Relaxed crystal structures

GaMo3N5 (R-3m), relaxed in r2SCAN:
{"group": "R-3m", "cell": {"a": 3.227, "c": 66.718}, "sites": [["Ga", "6c", 0, 0, 0.1057], ["Mo", "6c", 0, 0, 0.1824], ["Mo", "6c", 0, 0, 0.3176], ["Mo", "6c", 0, 0, 0.3968], ["N", "3a", 0, 0, 0], ["N", "3b", 0, 0, 0.5], ["N", "6c", 0, 0, 0.0634], ["N", "6c", 0, 0, 0.1347], ["N", "6c", 0, 0, 0.3654], ["N", "6c", 0, 0, 0.4295]]}

GaMo3N5 (Cmcm), relaxed in r2SCAN:
{"group": "Cmcm", "cell": {"a": 14.468, "b": 4.955, "c": 10.425}, "sites": [["Mo", "4a", 0, 0, 0], ["Ga", "8e", 0.2021, 0, 0], ["Mo", "4c", 0, 0.3522, 0.25], ["Mo", "8g", 0.1971, 0.3478, 0.25], ["Mo", "8g", 0.399, 0.3391, 0.25], ["N", "8f", 0, 0.682, 0.1289], ["N", "16h", 0.2058, 0.6846, 0.1253], ["N", "16h", 0.3996, 0.6676, 0.1258]]}

GaMo3N5 (Cm), relaxed in r2SCAN:
{"group": "Cm", "cell": {"a": 4.948, "b": 8.584, "c": 26.407, "beta": 93.51}, "sites": [["Mo", "4b", 0.6667, 0.3329, 0], ["N", "2a", 0.3532, 0, 0.0547], ["N", "4b", 0.35, 0.3321, 0.0546], ["Mo", "2a", 0.7039, 0, 0.1026], ["Mo", "4b", 0.6995, 0.3354, 0.1048], ["N", "2a", 0.4002, 0, 0.1537], ["N", "4b", 0.3776, 0.3264, 0.1534], ["Ga", "4b", 0.072, 0.3329, 0.2035], ["N", "2a", 0.7374, 0, 0.2527], ["N", "4b", 0.7476, 0.3223, 0.2529], ["Mo", "2a", 0.4184, 0, 0.2984], ["Mo", "4b", 0.4269, 0.335, 0.3046], ["N", "2a", 0.7477, 0, 0.3495], ["N", "4b", 0.7849, 0.3425, 0.3496], ["Mo", "2a", 0.4547, 0, 0.4012], ["N", "2a", 0.7816, 0, 0.4528], ["N", "4b", 0.819, 0.3425, 0.4528], ["Mo", "2a", 0.486, 0, 0.504], ["Mo", "4b", 0.4902, 0.3351, 0.4977], ["N", "2a", 0.8347, 0, 0.5496], ["N", "4b", 0.8447, 0.3223, 0.5494], ["Ga", "4b", 0.2007, 0.3324, 0.599], ["N", "2a", 0.5647, 0, 0.6484], ["N", "4b", 0.5408, 0.3253, 0.6489], ["Mo", "2a", 0.9049, 0, 0.6979], ["Mo", "4b", 0.8944, 0.3368, 0.6979], ["N", "2a", 0.5967, 0, 0.7472], ["N", "4b", 0.5727, 0.3253, 0.7472], ["Ga", "4b", 0.2629, 0.3339, 0.7966], ["N", "2a", 0.9333, 0, 0.8465], ["N", "4b", 0.9557, 0.3264, 0.8464], ["Mo", "2a", 0.6291, 0, 0.8974], ["Mo", "4b", 0.6337, 0.3354, 0.8951], ["N", "2a", 0.98, 0, 0.9453], ["N", "4b", 0.9832, 0.3321, 0.9453]]}

GaMo3N5 (P31m), relaxed in r2SCAN:
{"group": "P31m", "cell": {"a": 5.019, "c": 13.376}, "sites": [["Mo", "2b", "1/3", "2/3", 0], ["N", "3c", 0.3414, 0, 0.1076], ["Mo", "1a", 0, 0, 0.1953], ["Mo", "2b", "1/3", "2/3", 0.2099], ["N", "3c", 0.3107, 0, 0.2972], ["Mo", "1a", 0, 0, 0.395], ["N", "3c", 0.315, 0, 0.5001], ["Ga", "3c", 0.6521, 0, 0.5639], ["N", "3c", 0.663, 0, 0.7051], ["Mo", "1a", 0, 0, 0.7993], ["Mo", "2b", "1/3", "2/3", 0.796], ["N", "3c", 0.6666, 0, 0.8945]]}

GaMo3N5 (Cm), relaxed in r2SCAN:
{"group": "Cm", "cell": {"a": 9.787, "b": 4.021, "c": 6.774, "beta": 134.09}, "sites": [["Ga", "2a", 0.2, 0, 0.8], ["Mo", "2a", 0.3688, 0, 0.5643], ["Mo", "2a", 0.5985, 0, 0.361], ["Mo", "2a", 0.7534, 0, 0.1868], ["N", "2a", 0.4803, 0, -0.0225], ["N", "2a", 0.6544, 0, 0.7667], ["N", "2a", 0.8939, 0, 0.5987], ["N", "2a", 0.0784, 0, 0.4051], ["N", "2a", 0.3036, 0, 0.1858]]}

GaMo3N5 (P21/m), relaxed in r2SCAN:
{"group": "P2_1/m", "cell": {"a": 5.793, "b": 10.915, "c": 12.451, "beta": 96.68}, "sites": [["Ga", "4f", 0.0863, 0.0274, 0.3449], ["Ga", "4f", 0.4139, 0.5276, 0.6557], ["Mo", "2e", 0.0516, 0.25, 0.2063], ["Mo", "2e", 0.1512, 0.25, 0.6043], ["Mo", "2e", 0.2531, 0.25, 0.0053], ["Mo", "2e", 0.3522, 0.25, 0.4082], ["Mo", "2e", 0.4528, 0.25, 0.811], ["Mo", "2e", 0.5512, 0.25, 0.2045], ["Mo", "2e", 0.651, 0.25, 0.6043], ["Mo", "2e", 0.7496, 0.25, 0.0054], ["Mo", "2e", 0.8519, 0.25, 0.4082], ["Mo", "2e", 0.9526, 0.25, 0.8104], ["Mo", "4f", 0.2258, 0, 0], ["N", "4f", 0.0182, 0.1301, 0.0725], ["N", "4f", 0.0818, 0.6392, 0.327], ["N", "4f", 0.1175, 0.1332, 0.4696], ["N", "4f", 0.181, 0.629, 0.724], ["N", "4f", 0.2167, 0.1329, 0.8781], ["N", "4f", 0.2776, 0.6329, 0.1219], ["N", "4f", 0.3191, 0.129, 0.276], ["N", "4f", 0.3827, 0.6331, 0.5305], ["N", "4f", 0.4184, 0.1392, 0.6737], ["N", "4f", 0.4826, 0.6283, 0.9306]]}

Ga2Mo3N6 (P63/mcm), relaxed in r2SCAN:
{"group": "P6_3/mcm", "cell": {"a": 4.974, "c": 10.4}, "sites": [["Ga", "4d", "1/3", "2/3", 0], ["Mo", "6g", 0.6739, 0, 0.25], ["N", "12k", 0.3499, 0, 0.1254]]}

Ga2Mo3N6 (Cmcm), relaxed in r2SCAN:
{"group": "Cmcm", "cell": {"a": 2.935, "b": 14.838, "c": 10.924}, "sites": [["Mo", "4c", 0, -0.007, 0.25], ["Mo", "4c", 0, 0.3238, 0.25], ["Mo", "4c", 0, 0.6612, 0.25], ["N", "8f", 0, 0.1044, 0.1385], ["N", "8f", 0, 0.4332, 0.1277], ["N", "8f", 0, 0.7726, 0.1333], ["Ga", "8f", 0, 0.8765, 0.0286]]}

GaMo3N5 (P1), relaxed in r2SCAN:
{"group": "P1", "cell": {"a": 4.952, "b": 4.95, "c": 26.404, "alpha": 88.04, "beta": 93.83, "gamma": 119.98}, "sites": [["Mo", "1a", 0, 0.6667, 0], ["Mo", "1a", 0.3332, 0.3331, 0], ["N", "1a", 0.3444, -0.0002, 0.0543], ["N", "1a", 0.6856, 0.6586, 0.0543], ["N", "1a", 0.0267, 0.341, 0.0542], ["Mo", "1a", 0.7016, -0.0005, 0.099], ["Mo", "1a", 0.0373, 0.666, 0.1067], ["Mo", "1a", 0.3709, 0.3331, 0.1067], ["N", "1a", 0.409, -0.0011, 0.1514], ["N", "1a", 0.7205, 0.6888, 0.1514], ["N", "1a", 0.0313, 0.3097, 0.1513], ["Mo", "1a", 0.7345, 0.0005, 0.2034], ["N", "1a", 0.4384, 0.0016, 0.2546], ["N", "1a", 0.7438, 0.6859, 0.2545], ["N", "1a", 0.0592, 0.3169, 0.2545], ["Mo", "1a", 0.769, 0.0011, 0.3058], ["Mo", "1a", 0.0963, 0.6715, 0.2996], ["Mo", "1a", 0.4258, 0.3306, 0.2996], ["N", "1a", 0.4521, 0.0008, 0.3515], ["N", "1a", 0.7638, 0.6452, 0.3513], ["N", "1a", 0.1194, 0.3563, 0.3513], ["Ga", "1a", 0.4521, 0.6651, 0.4009], ["Ga", "1a", 0.7876, 0.336, 0.4009], ["N", "1a", 0.7918, -0.0009, 0.4503], ["N", "1a", 0.1399, 0.6548, 0.4507], ["N", "1a", 0.4842, 0.3471, 0.4507], ["Mo", "1a", 0.4898, 0.0039, 0.4999], ["Mo", "1a", 0.8268, 0.6667, 0.4999], ["Mo", "1a", 0.1524, 0.3295, 0.4999], ["N", "1a", 0.8392, 0.9863, 0.5493], ["N", "1a", 0.1874, 0.6788, 0.5493], ["N", "1a", 0.4948, 0.3343, 0.5493], ["Ga", "1a", 0.1913, -0.0005, 0.5987], ["Ga", "1a", 0.5247, 0.6662, 0.5986], ["N", "1a", 0.5287, 0.9869, 0.6483], ["N", "1a", 0.8768, 0.6794, 0.6483], ["N", "1a", 0.2211, 0.3313, 0.6483], ["Mo", "1a", 0.8892, -0.0011, 0.6977], ["Mo", "1a", 0.2263, 0.6617, 0.6977], ["Mo", "1a", 0.5635, 0.3361, 0.6976], ["N", "1a", 0.576, 0.0109, 0.747], ["N", "1a", 0.9239, 0.6665, 0.747], ["N", "1a", 0.2315, 0.3185, 0.747], ["Ga", "1a", 0.2622, -0.0018, 0.7964], ["Ga", "1a", 0.9269, 0.3306, 0.7965], ["N", "1a", 0.9594, 0.0139, 0.8462], ["N", "1a", 0.2649, 0.6666, 0.8462], ["N", "1a", 0.6121, 0.3179, 0.8463], ["Mo", "1a", 0.6302, -0.0035, 0.8971], ["Mo", "1a", 0.9586, 0.6666, 0.895], ["Mo", "1a", 0.3002, 0.3374, 0.895], ["N", "1a", 0.9822, 0.0026, 0.945], ["N", "1a", 0.3119, 0.6674, 0.945], ["N", "1a", 0.6471, 0.3306, 0.945]]}

GaMo3N5 (P31m), relaxed in r2SCAN:
{"group": "P31m", "cell": {"a": 5.027, "c": 26.703}, "sites": [["Mo", "2b", "1/3", "2/3", 0], ["N", "3c", 0.3415, 0, 0.0535], ["Mo", "1a", 0, 0, 0.0968], ["Mo", "2b", "1/3", "2/3", 0.105], ["N", "3c", 0.3088, 0, 0.1484], ["Mo", "1a", 0, 0, 0.199], ["N", "3c", 0.3089, 0, 0.2501], ["Mo", "1a", 0, 0, 0.3015], ["Mo", "2b", "1/3", "2/3", 0.2936], ["N", "3c", 0.3416, 0, 0.345], ["Mo", "2b", "1/3", "2/3", 0.3982], ["N", "3c", 0.6586, 0, 0.4521], ["Mo", "1a", 0, 0, 0.496], ["Mo", "2b", "1/3", "2/3", 0.5032], ["N", "3c", 0.6894, 0, 0.547], ["Mo", "1a", 0, 0, 0.5958], ["N", "3c", 0.6853, 0, 0.6487], ["Ga", "3c", 0.3481, 0, 0.6804], ["N", "3c", 0.3363, 0, 0.7516], ["Ga", "3c", 0.6685, 0, 0.7819], ["N", "3c", 0.6685, 0, 0.8525], ["Mo", "1a", 0, 0, 0.9003], ["Mo", "2b", "1/3", "2/3", 0.8977], ["N", "3c", 0.6656, 0, 0.9472]]}

GaMo3N5 (P-6m2), relaxed in r2SCAN:
{"group": "P-6m2", "cell": {"a": 5.769, "c": 13.73}, "sites": [["Mo", "1a", 0, 0, 0], ["Mo", "3j", 0.5002, 0.4998, 0], ["N", "2h", "1/3", "2/3", 0.0878], ["N", "6n", 0.8283, 0.1717, 0.0906], ["Ga", "2i", "2/3", "1/3", 0.1723], ["Ga", "2h", "1/3", "2/3", 0.2206], ["N", "2i", "2/3", "1/3", 0.3097], ["N", "6n", 0.1733, 0.8267, 0.3073], ["Mo", "2g", 0, 0, 0.3907], ["Mo", "6n", 0.4998, 0.5002, 0.3995], ["N", "1f", "2/3", "1/3", 0.5], ["N", "3k", 0.1644, 0.8356, 0.5]]}

GaMo3N5 (Cm), relaxed in r2SCAN+rVV10:
{"group": "Cm", "cell": {"a": 4.941, "b": 8.564, "c": 26.338, "beta": 93.74}, "sites": [["Mo", "4b", 0.6667, 0.3332, 0], ["N", "2a", 0.3447, 0, 0.0543], ["N", "4b", 0.3559, 0.3297, 0.0542], ["Mo", "2a", 0.7012, 0, 0.0991], ["Mo", "4b", 0.7039, 0.3332, 0.1068], ["N", "2a", 0.4083, 0, 0.1517], ["N", "4b", 0.3753, 0.3444, 0.1516], ["Mo", "2a", 0.7349, 0, 0.2034], ["N", "2a", 0.439, 0, 0.2546], ["N", "4b", 0.4033, 0.3422, 0.2545], ["Mo", "2a", 0.7702, 0, 0.3059], ["Mo", "4b", 0.7622, 0.3352, 0.2997], ["N", "2a", 0.4521, 0, 0.3518], ["N", "4b", 0.443, 0.3225, 0.3515], ["Ga", "4b", 0.1207, 0.3324, 0.401], ["N", "2a", 0.7905, 0, 0.4503], ["N", "4b", 0.8136, 0.3257, 0.4508], ["Mo", "2a", 0.4831, 0, 0.4999], ["Mo", "4b", 0.4935, 0.3368, 0.5], ["N", "2a", 0.8252, 0, 0.5494], ["N", "4b", 0.8482, 0.3257, 0.5494], ["Ga", "4b", 0.191, 0.3334, 0.5987], ["N", "2a", 0.5569, 0, 0.6483], ["N", "4b", 0.5339, 0.3257, 0.6483], ["Mo", "2a", 0.8991, 0, 0.6976], ["Mo", "4b", 0.8886, 0.3368, 0.6977], ["N", "2a", 0.5913, 0, 0.7471], ["N", "4b", 0.5683, 0.3257, 0.7471], ["Ga", "4b", 0.2592, 0.3338, 0.7964], ["N", "2a", 0.931, 0, 0.8461], ["N", "4b", 0.9522, 0.3267, 0.846], ["Mo", "2a", 0.6268, 0, 0.897], ["Mo", "4b", 0.6316, 0.3354, 0.895], ["N", "2a", 0.9775, 0, 0.9451], ["N", "4b", 0.9826, 0.3327, 0.9451]]}

GaMo3N5 (P21/m), relaxed in r2SCAN+rVV10:
{"group": "P2_1/m", "cell": {"a": 5.778, "b": 10.892, "c": 12.418, "beta": 96.68}, "sites": [["Ga", "4f", 0.0864, 0.0273, 0.3454], ["Ga", "4f", 0.4138, 0.5274, 0.6552], ["Mo", "2e", 0.0517, 0.25, 0.2069], ["Mo", "2e", 0.1513, 0.25, 0.6048], ["Mo", "2e", 0.2531, 0.25, 0.0059], ["Mo", "2e", 0.3524, 0.25, 0.4087], ["Mo", "2e", 0.4528, 0.25, 0.8113], ["Mo", "2e", 0.5513, 0.25, 0.2051], ["Mo", "2e", 0.6511, 0.25, 0.6048], ["Mo", "2e", 0.7499, 0.25, 0.0059], ["Mo", "2e", 0.852, 0.25, 0.4088], ["Mo", "2e", 0.9527, 0.25, 0.8108], ["Mo", "4f", 0.2275, 0, 0], ["N", "4f", 0.0183, 0.1294, 0.0732], ["N", "4f", 0.0816, 0.639, 0.3264], ["N", "4f", 0.1177, 0.1326, 0.4704], ["N", "4f", 0.181, 0.6287, 0.7238], ["N", "4f", 0.2173, 0.1323, 0.8782], ["N", "4f", 0.2782, 0.6323, 0.1218], ["N", "4f", 0.3191, 0.1287, 0.2761], ["N", "4f", 0.3825, 0.6325, 0.5297], ["N", "4f", 0.4186, 0.1391, 0.6741], ["N", "4f", 0.4825, 0.6282, 0.9301]]}

GaMo3N5 (Cmcm), relaxed in r2SCAN:
{"group": "Cmcm", "cell": {"a": 14.325, "b": 4.986, "c": 21.043}, "sites": [["Ga", "8e", 0.1929, 0, 0], ["Ga", "8e", 0.4057, 0, 0], ["N", "8f", 0, 0.6515, 0.0619], ["N", "16h", 0.2021, 0.6662, 0.0593], ["N", "16h", 0.395, 0.6823, 0.062], ["Mo", "8f", 0, 0.3253, 0.1263], ["Mo", "16h", 0.1999, 0.3374, 0.1277], ["Mo", "16h", 0.4006, 0.3397, 0.1204], ["N", "8f", 0, 0.6727, 0.1887], ["N", "16h", 0.194, 0.6788, 0.1829], ["N", "16h", 0.4004, 0.651, 0.1835], ["Mo", "8g", 0.3984, 0.3429, 0.25]]}

GaMo3N5 (Pna21), relaxed in r2SCAN:
{"group": "Pna2_1", "cell": {"a": 4.978, "b": 14.415, "c": 10.935}, "sites": [["Ga", "4a", 0.1718, 0.0048, 0], ["Ga", "4a", 0.1914, 0.8117, 0.4375], ["Mo", "4a", 0.0041, 0.3013, 0.2109], ["Mo", "4a", 0.0151, 0.6984, 0.2135], ["Mo", "4a", 0.0112, 0.899, 0.2153], ["Mo", "4a", 0.0129, 0.1003, 0.2254], ["Mo", "4a", 0.0154, 0.4999, 0.2199], ["Mo", "4a", 0.0152, 0.7006, 0.9612], ["N", "4a", 0.1438, 0.9984, 0.6068], ["N", "4a", 0.1455, 0.2062, 0.8372], ["N", "4a", 0.1491, 0.6038, 0.8352], ["N", "4a", 0.1538, 0.0018, 0.8322], ["N", "4a", 0.1546, 0.3979, 0.8283], ["N", "4a", 0.1542, 0.3998, 0.5936], ["N", "4a", 0.1544, 0.2003, 0.5955], ["N", "4a", 0.1561, 0.8022, 0.6037], ["N", "4a", 0.1634, 0.5965, 0.6039], ["N", "4a", 0.1679, 0.7978, 0.8346]]}

Mo3N4 (Pmma), relaxed in r2SCAN:
{"group": "Pmma", "cell": {"a": 10.888, "b": 5.67, "c": 4.945}, "sites": [["Mo", "2e", 0.25, 0, 0.4694], ["Mo", "2f", 0.25, 0.5, 0.4709], ["Mo", "4g", 0, 0.2286, 0], ["Mo", "4k", 0.25, 0.2517, 0.979], ["N", "4i", 0.1291, 0, 0.8118], ["N", "4j", 0.1273, 0.5, 0.8208], ["N", "8l", 0.1331, 0.2486, 0.3016]]}

GaMo3N5 (Pna21), relaxed in r2SCAN+rVV10:
{"group": "Pna2_1", "cell": {"a": 4.966, "b": 14.379, "c": 10.911}, "sites": [["Ga", "4a", 0.1723, 0.0048, 0], ["Ga", "4a", 0.1923, 0.812, 0.4382], ["Mo", "4a", 0.0048, 0.3013, 0.2114], ["Mo", "4a", 0.0157, 0.6984, 0.2142], ["Mo", "4a", 0.0116, 0.8991, 0.2156], ["Mo", "4a", 0.0134, 0.1003, 0.2256], ["Mo", "4a", 0.0158, 0.4998, 0.2199], ["Mo", "4a", 0.0148, 0.7008, 0.9618], ["N", "4a", 0.1443, 0.9984, 0.6064], ["N", "4a", 0.1455, 0.206, 0.8381], ["N", "4a", 0.149, 0.6036, 0.836], ["N", "4a", 0.1535, 0.0018, 0.8323], ["N", "4a", 0.1537, 0.3983, 0.8291], ["N", "4a", 0.1538, 0.3997, 0.5937], ["N", "4a", 0.1536, 0.2002, 0.5957], ["N", "4a", 0.1553, 0.8021, 0.6042], ["N", "4a", 0.1625, 0.5969, 0.6036], ["N", "4a", 0.167, 0.7981, 0.8354]]}
